Relaxed structures: amorphous SiO2/HfO2 with an oxide layer of 75% Ce and 25% Nd

Each slab has the added oxide between SiO2 below and HfO2 above. Learned potentials melted, quenched and relaxed it. DFT then relaxed only its middle, for up to 12 steps.

A slab (Ce6Hf24Nd2O111Si24), relaxed in r2SCAN:
167
Lattice="10.5 0 0 0 10.5 0 0 0 30" pbc="T T F"
O 9.89 1.242 5.422
O 2.17 0.05 5.463
O 4.675 0.869 5.488
O 7.197 1.579 5.665
O 4.207 8.718 5.824
O 5.341 3.475 5.943
Si 0.76 0.581 6.115
Si 3.661 10.243 6.092
Si 5.706 1.906 6.207
O 4.379 6.017 6.202
O 2.787 3.875 6.304
Si 8.631 1.666 6.415
Si 4.265 4.461 6.657
Si 4.683 7.5 6.814
O 0.191 9.733 6.822
O 1.183 1.843 7.04
O 8.65 3.185 7.004
O 0.354 4.46 6.973
O 6.298 7.531 7.076
Si 1.56 3.396 7.252
O 8.454 5.859 7.379
Si 9.352 4.511 7.608
O 8.646 0.603 7.657
O 3.704 10.429 7.717
O 5.608 1.663 7.824
Si 7.62 7.162 7.963
O 8.622 8.437 7.96
Si 9.533 9.768 7.964
O 3.813 7.754 8.17
O 4.452 4.374 8.281
Si 4.726 0.668 8.748
O 2.054 3.38 8.797
O 1.147 6.579 8.958
O 9.582 4.357 9.204
Si 3.599 3.371 9.318
Si 2.655 7.347 9.294
O 10.148 10.046 9.436
O 3.857 1.808 9.493
O 7.198 6.723 9.484
Si 0.135 5.554 9.856
O 5.535 10.456 9.927
O 2.357 8.745 10.031
O 3.365 6.419 10.424
O 3.691 3.935 10.825
O 9.466 6.308 10.76
O 1.23 4.964 10.879
Si 7.818 6.288 10.926
Si 10.135 0.059 10.972
O 9.941 1.657 11.175
O 6.373 2.192 11.214
Si 2.804 5.184 11.308
Si 5.638 0.7 11.429
O 7.29 4.824 11.49
Si 1.964 8.838 11.621
O 1.097 10.265 11.642
O 9.044 9.653 11.745
O 7.487 7.465 12.027
O 0.966 7.621 11.964
O 4.258 1.023 12.124
Si 6.987 3.336 12.189
O 6.54 10.096 12.229
Si 7.752 9.071 12.526
Si 9.851 2.543 12.573
O 10.167 4.121 12.562
O 3.069 9.058 12.722
O 8.251 2.594 12.868
O 2.719 5.295 12.896
Ce 0.323 6.031 13.154
Nd 2.574 0.639 13.464
O 6.023 3.659 13.511
O 0.355 1.854 13.639
O 7.986 8.882 14.105
O 0.673 9.745 14.807
O 5.082 1.424 14.852
Si 5.96 2.797 14.904
O 9.437 6.716 14.913
O 1.415 6.065 15.024
O 2.717 2.688 15.113
Ce 3.334 4.995 15.126
O 4.777 6.303 15.102
Nd 7.054 6.764 15.074
O 7.44 2.562 15.51
O 9.883 3.984 15.514
Ce 9.694 9.118 15.795
Ce 0.609 2.422 15.883
O 5.151 3.628 16.092
O 9.328 0.907 16.312
Hf 10.445 5.702 16.442
Si 7.917 1.581 16.702
Ce 4.081 1.638 16.775
O 7.284 8.087 16.804
O 2.073 0.853 16.887
O 1.559 4.357 16.882
O 7.679 5.282 16.87
O 6.704 0.567 17.032
O 0.423 7.637 17.106
O 8.068 2.311 18.2
Ce 6.7 4.487 18.422
O 10.324 5.515 18.535
O 5.193 6.226 18.503
O 5.397 2.333 18.641
O 0.29 2.487 18.58
O 2.852 2.603 18.589
Hf 6.455 7.91 18.57
O 0.068 9.792 18.641
O 2.425 6.148 18.747
O 2.582 9.457 18.688
O 5.243 9.648 18.669
Hf 1.554 0.778 18.927
Hf 1.553 4.266 18.944
Hf 1.361 7.899 18.888
Hf 6.68 0.657 19.105
O 7.744 9.326 19.304
O 7.74 6.589 19.398
Hf 9.415 2.553 20.1
O 8.213 4.142 20.134
Hf 4.149 2.621 20.244
Hf 9.315 5.847 20.231
Hf 4.007 6.13 20.199
Hf 9.416 9.732 20.247
Hf 3.985 9.487 20.261
O 2.964 0.829 20.384
O 8.236 0.959 20.422
O 2.952 4.319 20.439
O 10.422 7.779 20.465
O 5.447 4.332 20.578
O 2.814 7.813 20.554
O 5.401 7.831 20.64
O 0.264 0.842 20.672
O 5.461 0.797 20.731
O 0.25 4.219 20.677
O 9.565 2.545 22.33
O 4.314 2.551 22.334
O 4.307 6.06 22.338
O 9.559 6.055 22.331
O 4.305 9.558 22.335
O 9.555 9.555 22.328
O 1.592 2.552 22.522
O 6.842 2.553 22.522
O 1.585 6.054 22.529
O 6.834 6.056 22.532
O 1.583 9.556 22.529
O 6.833 9.554 22.53
Hf 0.47 0.804 22.814
Hf 5.72 0.805 22.817
Hf 0.476 4.3 22.813
Hf 5.725 4.302 22.819
Hf 0.47 7.805 22.815
Hf 5.718 7.806 22.823
Hf 8.309 2.55 23.913
Hf 3.058 2.552 23.916
Hf 3.056 6.055 23.92
Hf 8.309 6.052 23.916
Hf 3.054 9.556 23.919
Hf 8.306 9.553 23.915
O 1.906 0.808 24.344
O 4.349 0.805 24.291
O 7.158 0.806 24.343
O 9.599 0.799 24.288
O 1.912 4.302 24.342
O 4.352 4.303 24.287
O 7.164 4.301 24.343
O 9.603 4.299 24.281
O 1.907 7.805 24.342
O 4.347 7.81 24.295
O 7.159 7.804 24.345
O 9.599 7.805 24.286

A slab (Ce6Hf24Nd2O111Si24), relaxed in r2SCAN:
167
Lattice="10.5 0 0 0 10.5 0 0 0 29" pbc="T T F"
O 2.688 8.373 5.019
O 8.114 7.74 5.116
O 5.634 8.903 5.059
O 0.233 7.231 5.341
O 8.917 5.226 5.351
O 9.83 2.774 5.564
O 2.514 5.866 5.689
Si 4.132 8.754 5.721
O 1.936 1.716 5.839
O 7.098 3.295 5.768
Si 9.237 6.753 5.779
Si 1.753 7.309 5.867
Si 7.04 8.724 5.863
O 4.581 2.198 6.029
O 4.945 4.82 6.01
Si 8.638 3.799 6.065
O 7.721 10.191 6.082
O 3.812 10.216 6.329
O 10.269 0.332 6.435
Si 0.407 1.832 6.391
Si 5.612 3.394 6.433
Si 3.354 1.25 6.54
Si 3.883 5.871 6.584
O 4.424 7.41 6.609
Si 8.854 0.055 7.195
O 9.16 6.843 7.402
O 6.888 8.104 7.385
O 1.863 7.658 7.486
O 8.757 3.938 7.691
O 0.353 2.418 7.929
O 8.46 1.379 8.045
O 5.71 3.415 8.037
O 3.043 1.366 8.109
O 3.432 5.638 8.139
O 9.001 9.326 8.239
Si 8.254 7.881 8.256
Si 9.342 2.672 8.523
Si 2.546 6.866 8.764
Si 5.111 3.441 9.538
Si 3.394 1.825 9.607
O 3.475 3.464 9.632
O 3.534 7.787 9.631
O 1.38 6.441 9.782
O 8.099 7.438 9.815
O 5.08 1.772 9.918
O 9.099 2.943 10.073
O 5.963 4.396 10.445
O 8.392 9.978 10.518
Ce 8.069 4.945 10.559
O 2.52 1.124 10.677
O 4.901 9.534 10.773
O 10.049 5.302 11.089
Si 3.711 8.481 11.091
Si 8.729 8.507 11.063
Ce 6.517 0.219 11.187
Si 0.605 6.527 11.221
O 10.209 7.922 11.259
O 2.338 9.213 11.544
Si 1.789 0.226 11.849
O 0.247 0.57 11.787
O 4.225 7.458 12.223
O 7.752 8.422 12.34
O 8.036 4.347 12.449
O 1.47 6.298 12.532
O 7.6 1.512 12.56
Nd 9.743 2.43 12.645
O 2.421 0.728 13.259
O 5.784 10.487 13.345
O 3.892 5.088 13.447
Si 4.564 6.539 13.519
O 1.435 3.194 13.627
O 6.182 6.576 13.718
Si 6.688 1.245 13.948
Hf 1.949 5.067 14.128
O 6.005 2.689 14.194
Si 1.701 1.676 14.377
Ce 7.061 8.617 14.445
Ce 7.443 4.707 14.583
O 0.181 1.24 14.678
O 8.811 3.196 14.787
O 7.693 0.318 14.879
O 3.967 7.212 14.887
O 8.566 7.145 15.144
O 0.399 5.837 15.244
O 2.681 1.798 15.62
O 2.71 4.662 15.919
Ce 4.446 3.034 16.032
Si 9.984 6.982 15.982
O 6.202 4.789 16.222
O 0.256 8.361 16.244
O 5.834 8.386 16.312
Nd 9.102 1.467 16.373
Si 4.329 7.633 16.431
O 5.901 1.636 16.483
O 3.152 8.567 16.911
O 9.723 6.284 17.444
O 4.631 6.539 17.632
Ce 1.179 4.922 17.721
O 10.408 3.012 17.782
O 10.488 0.129 17.864
Hf 1.361 8.828 17.899
O 7.829 10.416 18.024
O 2.58 3.15 18.106
O 7.75 3.235 18.071
O 2.479 0.045 18.221
O 5.176 3.358 18.163
O 7.373 6.877 18.237
Hf 6.38 5.07 18.337
O 1.901 6.824 18.277
O 5.293 10.349 18.269
Hf 6.488 8.735 18.443
Hf 6.338 1.595 18.502
Hf 1.274 1.611 18.58
O 10.205 8.464 19.282
Hf 9.064 6.739 19.464
Hf 9.097 3.317 19.606
O 10.223 5.038 19.584
Hf 3.574 6.806 19.572
Hf 9.178 10.3 19.587
Hf 3.823 3.408 19.712
O 4.985 8.374 19.706
Hf 3.855 10.278 19.669
O 4.988 5.221 19.787
O 4.942 1.625 19.958
O 10.267 1.586 19.957
O 7.717 5.011 20.006
O 2.473 8.629 20.02
O 7.741 1.54 20.073
O 2.485 5.029 20.052
O 7.772 8.688 20.055
O 2.478 1.631 20.184
O 3.625 3.335 21.738
O 8.876 3.327 21.74
O 3.631 6.827 21.738
O 8.88 6.83 21.737
O 3.63 10.325 21.74
O 8.879 10.327 21.739
O 1.1 3.328 21.935
O 6.35 3.329 21.934
O 1.106 6.83 21.929
O 6.355 6.83 21.937
O 1.103 10.329 21.935
O 6.354 10.328 21.931
Hf 2.216 1.579 22.224
Hf 7.468 1.579 22.224
Hf 2.219 5.08 22.222
Hf 7.467 5.079 22.223
Hf 2.223 8.58 22.224
Hf 7.472 8.579 22.225
Hf 4.88 3.329 23.321
Hf 10.13 3.327 23.324
Hf 4.884 6.828 23.323
Hf 10.137 6.828 23.319
Hf 4.887 10.327 23.322
Hf 10.134 10.326 23.323
O 3.59 1.584 23.692
O 6.03 1.577 23.747
O 8.839 1.579 23.697
O 0.781 5.079 23.745
O 3.587 5.082 23.698
O 6.029 5.077 23.748
O 8.84 5.082 23.694
O 0.787 8.577 23.746
O 3.595 8.578 23.698
O 6.037 8.58 23.749
O 8.846 8.58 23.697
O 0.78 1.577 23.751

A slab (Ce6Hf24Nd2O111Si24), relaxed in r2SCAN:
167
Lattice="10.5 0 0 0 10.5 0 0 0 30" pbc="T T F"
O 8.064 9.692 5.399
O 6.904 7.275 5.641
O 8.141 2.042 5.841
O 1.685 6.778 5.911
O 9.667 7.594 5.915
O 1.143 9.414 5.904
O 4.306 6.373 6.037
Si 8.178 8.204 6.105
O 1.596 1.596 6.218
O 2.412 4.269 6.279
Si 8.206 0.493 6.394
Si 0.683 7.931 6.439
O 10.346 3.455 6.593
Si 2.838 5.842 6.564
Si 5.647 7.048 6.693
Si 0.858 0.258 6.786
O 9.749 0.4 6.909
Si 1.409 3.101 6.851
Si 8.802 3.103 6.917
O 8.108 4.556 7.092
O 5.395 8.51 7.422
O 6.993 0.261 7.489
O 7.948 8.412 7.725
O 6.148 6.028 7.841
O 0.767 7.976 8.069
O 2.857 6.079 8.158
Si 6.639 9.309 8.158
O 8.52 2.298 8.314
O 1.36 10.481 8.309
O 1.627 2.932 8.438
Si 7.375 5.182 8.41
O 8.434 6.047 9.228
Si 0.899 9.18 9.16
O 6.852 3.969 9.343
Si 7.726 2.65 9.705
Si 3.064 5.893 9.746
O 6.406 9.495 9.764
Si 2.335 3.107 9.895
O 3.46 4.314 9.918
O 9.999 9.35 9.887
O 6.693 1.503 10.19
O 1.995 8.817 10.222
O 3.076 1.759 10.42
O 3.943 7.128 10.427
O 1.659 6.04 10.535
Si 8.439 6.261 10.816
Si 6.801 0.074 10.942
O 1.129 3.551 10.917
O 8.715 2.852 10.985
O 8.195 7.823 11.098
Si 3.129 8.334 11.209
Si 9.245 9.023 11.258
O 9.839 5.724 11.361
O 8.382 10.4 11.436
Si 0.802 5.048 11.487
O 7.275 5.491 11.591
O 3.814 9.799 11.616
Si 3.061 0.842 11.771
O 1.526 0.506 12.103
O 6.169 0.14 12.42
O 10.198 8.565 12.471
O 2.476 7.76 12.595
O 3.834 1.535 13.019
Ce 8.541 2.153 13.007
O 6.527 3.554 13.146
O 1.014 5.039 13.079
Si 7.279 5 13.136
O 3.845 5.452 13.257
Hf 0.808 9.833 13.543
O 8.77 4.599 13.687
Si 3.254 6.841 13.777
O 9.793 0.524 13.895
O 6.62 6.223 13.961
Ce 4.838 9.995 14.118
Nd 4.48 3.547 14.186
O 4.396 7.925 14.214
Ce 10.306 6.18 14.499
O 2.547 10.025 14.601
O 2.112 6.611 14.935
O 6.797 8.918 15.044
O 8.145 2.027 15.062
Si 6.907 7.266 15.205
O 8.541 7.122 15.398
O 0.271 8.919 15.357
O 4.549 0.61 16.021
O 6.308 3.631 16.033
Ce 8.845 9.977 16.015
O 3.785 4.631 16.17
O 0.354 5.325 16.408
O 5.92 6.746 16.375
Si 7.648 2.766 16.451
Ce 1.99 9.723 16.697
O 0.014 0.657 16.97
Hf 2.337 5.828 16.957
O 2.871 7.886 17.042
O 8.724 3.713 17.189
O 7.337 1.382 17.274
Hf 5.42 4.966 17.394
O 9.123 8.868 17.724
Ce 5.175 1.044 18.017
O 1.787 4.102 18.307
Hf 10.227 4.567 18.268
O 3.774 5.861 18.467
Nd 4.833 7.982 18.506
O 5.618 3.292 18.551
O 6.279 9.795 18.586
O 3.443 10.067 18.607
O 6.368 6.184 18.736
O 1.088 6.505 18.664
O 0.889 9.54 18.839
Hf 10.275 0.859 18.986
Hf 10.071 7.844 19.22
O 10.405 2.8 19.25
O 9.115 5.932 19.302
O 3.554 2.002 19.625
O 8.724 0.427 19.935
Hf 1.886 3.04 20.133
Hf 2.433 6.099 20.291
O 3.368 7.923 20.304
Hf 2.277 9.609 20.32
Hf 5.085 3.091 20.45
Hf 7.371 6.383 20.37
O 8.524 8.193 20.391
Hf 7.182 9.849 20.392
O 1.163 1 20.606
O 5.956 1.122 20.745
O 3.481 4.378 20.66
O 0.915 4.753 20.824
O 6.094 8.047 20.789
O 0.876 8.097 20.841
O 6.261 4.673 20.906
O 2.143 2.865 22.475
O 7.399 2.862 22.484
O 2.148 6.361 22.475
O 7.398 6.355 22.48
O 2.143 9.858 22.475
O 7.393 9.864 22.482
O 4.869 2.861 22.669
O 10.119 2.865 22.68
O 4.871 6.361 22.677
O 10.12 6.364 22.672
O 4.867 9.864 22.677
O 10.113 9.861 22.667
Hf 0.729 1.111 22.955
Hf 5.984 1.113 22.966
Hf 0.734 4.615 22.961
Hf 5.986 4.61 22.963
Hf 0.733 8.115 22.957
Hf 5.981 8.112 22.963
Hf 3.396 2.86 24.059
Hf 8.647 2.862 24.07
Hf 3.395 6.36 24.063
Hf 8.649 6.361 24.065
Hf 3.393 9.861 24.062
Hf 8.647 9.86 24.064
O 2.096 1.111 24.428
O 7.349 1.115 24.443
O 2.098 4.616 24.438
O 7.35 4.611 24.441
O 2.1 8.113 24.432
O 7.352 8.111 24.434
O 4.538 1.116 24.488
O 9.791 1.107 24.483
O 4.54 4.607 24.482
O 9.793 4.616 24.488
O 4.541 8.11 24.488
O 9.794 8.114 24.485

A slab (Ce6Hf24Nd2O111Si24), relaxed in r2SCAN:
167
Lattice="10.5 0 0 0 10.5 0 0 0 29" pbc="T T F"
O 3.106 8.949 5.062
O 0.48 10.253 5.091
O 5.95 8.423 5.214
O 4.925 0.256 5.543
O 8.492 9.428 5.65
Si 4.584 9.181 5.74
O 8.967 1.576 5.792
Si 1.683 9.349 5.785
O 7.892 6.78 5.888
Si 9.61 0.079 5.97
Si 7.364 8.308 6.058
O 0.907 7.991 6.179
O 6.48 2.259 6.306
O 8.209 4.13 6.482
O 10.202 5.732 6.601
Si 5.309 1.259 6.747
Si 8.014 2.541 6.714
Si 8.597 5.654 6.832
O 3.987 2.076 7.116
O 2.145 10.183 7.097
Si 0.682 6.831 7.257
O 4.511 8.769 7.334
O 10.131 0.107 7.527
O 2.105 6.207 7.629
O 7.072 8.589 7.641
O 5.833 0.377 8.01
Si 1.116 0.447 8.09
O 1.533 2.036 8.075
O 8.243 2.182 8.286
Si 3.064 2.583 8.314
Si 5.747 9.278 8.28
O 3.358 4.165 8.381
O 8.265 6.064 8.382
O 0.012 7.313 8.662
Si 2.675 5.5 8.948
Si 9.514 6.174 9.4
O 1.002 0.035 9.621
O 10.074 4.654 9.622
O 3.729 6.647 9.551
O 3.637 2.014 9.726
O 5.402 8.788 9.764
Si 7.719 2.196 9.874
O 6.264 1.566 10.224
O 1.965 5.008 10.313
Si 4.089 8.01 10.355
O 2.829 9.004 10.429
O 9.024 1.451 10.514
O 7.722 3.643 10.67
Si 4.849 2.165 10.844
Ce 0.053 2.838 10.771
O 9.151 6.919 10.759
Si 1.505 9.768 10.977
O 5.189 3.73 11.188
O 0.472 8.636 11.505
Si 6.636 4.234 11.842
O 4.531 7.785 11.91
O 1.637 0.499 11.987
Si 1.947 5.019 11.964
O 6.827 5.816 12.032
Si 10.172 7.322 11.966
O 4.324 1.401 12.14
O 0.586 5.928 12.187
O 1.836 3.425 12.268
O 3.286 5.587 12.647
O 9.803 2.965 12.782
Si 3.653 7.133 13.159
O 9.181 7.372 13.215
O 6.84 3.61 13.329
Nd 6.831 7.742 13.326
Hf 2.734 1.621 13.357
O 2.332 7.816 13.625
Nd 9.09 5.062 13.94
Si 9.876 2.063 14.158
O 4.815 6.947 14.248
O 8.743 0.935 14.257
O 0.842 1.484 14.463
O 3.824 2.701 14.723
O 2.988 0.256 14.792
O 0.756 5.167 14.753
Ce 4.983 4.687 14.868
O 7.169 6.05 14.869
O 0.218 8.67 15.118
O 9.427 3.128 15.344
Ce 1.334 6.907 15.575
O 5.777 0.595 15.726
O 7.473 8.424 15.685
Hf 1.142 10.203 15.772
Ce 7.493 1.768 15.855
O 3.369 5.096 16.066
Si 7.836 6.901 16.125
O 6.399 3.822 16.19
O 9.325 6.225 16.163
Hf 3.996 1.317 16.28
O 2.321 8.746 16.602
O 10.312 0.01 17.271
O 2.286 0.734 17.446
Ce 10.091 4.153 17.509
O 7.068 6.677 17.541
O 4.423 2.77 17.645
O 1.461 3.139 17.646
O 8.173 2.865 17.687
O 7.795 0.491 17.75
O 1.391 5.81 17.84
Ce 6.537 9.258 17.784
O 4.646 8.149 17.858
O 4.71 0.208 18.032
Hf 3.061 4.418 18.091
Hf 6.634 4.373 18.19
O 4.848 5.357 18.187
Hf 3.079 9.404 18.358
O 8.87 8.505 18.526
O 8.497 5.048 18.578
Si 10.054 9.607 18.578
O 0.93 8.775 18.883
Hf 1.442 1.789 19.283
Hf 8.177 1.66 19.41
O 10.095 2.689 19.377
Hf 4.767 1.659 19.515
O 6.432 2.894 19.542
Hf 8.178 6.826 19.527
Hf 4.847 6.924 19.512
Hf 1.394 6.893 19.587
O 3.011 2.922 19.688
O 6.5 8.123 19.69
O 9.865 0.164 19.833
O 2.966 5.556 19.914
O 3.121 8.052 19.851
O 2.951 0.353 19.953
O 6.497 0.426 19.995
O 6.519 5.604 20.018
O 10.082 6.145 20.023
O 1.257 1.541 21.623
O 4.758 1.541 21.627
O 8.258 1.542 21.627
O 1.259 6.793 21.632
O 4.758 6.789 21.63
O 8.262 6.793 21.629
O 1.262 4.266 21.822
O 4.761 4.262 21.823
O 8.261 4.266 21.827
O 1.262 9.514 21.825
O 4.762 9.512 21.821
O 8.26 9.514 21.823
Hf 3.012 0.127 22.107
Hf 6.512 0.129 22.11
Hf 10.01 0.129 22.108
Hf 3.012 5.38 22.112
Hf 6.511 5.378 22.112
Hf 10.011 5.381 22.114
Hf 1.261 2.791 23.209
Hf 4.76 2.79 23.213
Hf 8.261 2.791 23.213
Hf 1.26 8.043 23.217
Hf 4.76 8.042 23.213
Hf 8.26 8.042 23.214
O 3.01 1.495 23.578
O 6.511 1.495 23.584
O 10.01 1.496 23.58
O 3.01 3.937 23.637
O 6.509 3.936 23.639
O 10.013 3.936 23.637
O 3.012 6.746 23.585
O 6.511 6.746 23.583
O 10.01 6.747 23.588
O 3.012 9.188 23.638
O 6.509 9.187 23.638
O 10.01 9.19 23.637

A slab (Ce6Hf24Nd2O111Si24), relaxed in r2SCAN:
167
Lattice="10.5 0 0 0 10.5 0 0 0 29" pbc="T T F"
O 5.563 3.87 5.063
O 8.309 4.967 5.077
O 2.836 3.386 5.297
O 0.028 6.51 5.336
O 0.514 9.245 5.452
O 0.252 3.848 5.56
O 1.137 1.319 5.755
Si 7.028 4.199 5.765
Si 9.777 5.136 5.799
Si 4.324 3.213 5.939
O 6.629 0.207 5.957
O 9.182 0.542 5.976
O 7.637 2.713 5.973
Si 1.472 2.885 6.033
O 4.456 1.588 6.068
O 4.326 9.26 6.116
Si 0.607 7.782 6.167
Si 0.201 0.11 6.288
Si 5.103 0.162 6.509
Si 7.81 1.194 6.473
O 2.194 7.564 6.485
O 6.644 5.121 7.06
Si 3.623 8.075 7.055
O 4.559 6.758 7.269
O 4.365 4.037 7.362
O 9.522 5.233 7.386
O 10.154 7.907 7.49
O 1.792 2.909 7.625
Si 5.218 5.362 7.828
O 0.399 10.289 7.909
O 5.194 0.178 8.117
O 7.838 1.337 8.075
O 3.38 8.829 8.481
Si 10.381 8.952 8.722
Si 9.363 4.85 8.908
Si 1.748 3.838 9
O 8.684 3.441 9.231
O 2.917 4.996 9.15
Si 4.142 10.063 9.216
O 5.771 5.533 9.312
O 0.395 4.692 9.386
Si 7.773 2.135 9.475
O 3.062 0.628 9.737
O 8.474 5.982 9.652
O 9.206 9.533 9.669
O 0.737 7.955 9.768
O 6.301 2.717 9.933
O 1.811 2.869 10.275
Si 6.993 6.043 10.281
O 5.003 9.47 10.432
O 0.55 0.665 10.639
Si 3.384 5.542 10.633
O 8.433 1.298 10.721
O 4.14 6.956 10.706
Si 2.035 1.317 10.806
O 6.674 7.5 10.846
Si 9.56 0.064 10.906
Si 5.793 3.615 11.211
O 4.26 4.257 11.212
Si 5.189 8.091 11.241
O 1.956 5.896 11.341
Si 0.98 7.303 11.275
O 6.801 4.913 11.444
O 10.252 6.7 12.16
O 1.602 8.491 12.169
O 2.604 1.506 12.26
O 9.455 9.939 12.36
O 5.928 2.755 12.544
Nd 0.248 4.244 12.656
O 5.053 8.333 12.794
O 8.526 3.958 13.352
O 6.947 0.012 13.655
Ce 7.87 1.779 13.704
O 10.32 2.086 13.722
Nd 3.842 2.699 13.723
Ce 0.216 8.643 13.82
O 1.964 4.317 13.999
O 4.604 5.035 14.074
Ce 6.75 5.078 14.144
Hf 5.713 9.065 14.498
O 6.839 7.247 14.662
O 4.554 0.301 14.769
O 1.425 7.272 14.773
O 1.546 0.197 14.853
Si 0.291 1.2 14.989
O 9.53 0.04 15.068
O 6.524 3.164 15.164
Ce 2.926 5.857 15.264
O 4.233 8.072 15.638
O 9.565 7.899 15.938
O 3.407 2.708 15.959
O 7.218 9.329 16.11
O 7.884 1.446 16.186
O 7.664 5.227 16.214
O 0.327 2.073 16.346
Si 8.399 10.422 16.273
Ce 3.391 0.465 16.428
Hf 7.72 7.217 16.556
Hf 7.373 3.243 17.113
O 4.128 5.547 17.068
O 2.185 7.178 17.634
Hf 4.233 7.758 17.641
O 9.194 10.102 17.648
O 1.892 4.515 17.724
O 4.972 9.614 17.746
O 1.929 9.86 17.741
Hf 3.819 3.461 17.76
Ce 0.264 8.249 17.828
O 4.797 1.655 17.982
O 9.143 3.958 17.974
O 6.127 7.019 17.986
Hf 0.511 3.074 18.072
O 5.818 3.998 18.054
O 8.8 7.019 18.266
O 2.357 2.058 18.437
O 7.407 1.696 18.796
Hf 5.565 0.313 19.243
Hf 2.163 5.85 19.318
Hf 8.848 0.503 19.445
O 0.04 1.645 19.388
Hf 9.236 5.494 19.434
Hf 5.544 5.572 19.351
Hf 1.831 0.411 19.462
O 0.424 6.837 19.517
O 3.932 6.941 19.532
O 3.796 4.388 19.769
O 0.223 9.643 19.846
O 0.428 4.359 19.873
O 7.359 4.889 19.944
O 7.259 9.768 19.885
O 3.726 10.161 19.93
O 2.04 0.439 21.523
O 5.545 0.437 21.522
O 9.044 0.44 21.523
O 2.05 5.689 21.536
O 5.548 5.688 21.536
O 9.051 5.694 21.542
O 2.045 3.162 21.727
O 5.547 3.162 21.725
O 9.047 3.166 21.731
O 2.049 8.409 21.72
O 5.547 8.407 21.721
O 9.048 8.412 21.729
Hf 0.297 4.28 22.024
Hf 3.797 4.277 22.016
Hf 7.297 4.28 22.021
Hf 0.299 9.528 22.005
Hf 3.798 9.526 22.003
Hf 7.296 9.525 22.006
Hf 2.044 1.687 23.111
Hf 5.545 1.687 23.11
Hf 9.044 1.687 23.112
Hf 2.05 6.943 23.118
Hf 5.548 6.941 23.119
Hf 9.05 6.944 23.125
O 0.292 0.393 23.48
O 3.795 0.394 23.474
O 7.294 0.393 23.479
O 0.295 2.834 23.545
O 3.795 2.835 23.54
O 7.294 2.835 23.544
O 0.305 5.647 23.5
O 3.8 5.646 23.491
O 7.298 5.646 23.497
O 0.302 8.09 23.538
O 3.799 8.091 23.539
O 7.296 8.089 23.54
